Relaxed crystal structures

Hf5Si3 (P63/mcm), relaxed in PBEsol:
{"group": "P6_3/mcm", "cell": {"a": 7.819, "c": 5.439}, "sites": [["Hf", "4d", "1/3", "2/3", 0], ["Hf", "6g", 0.2519, 0, 0.25], ["Si", "6g", 0.6087, 0, 0.25]]}
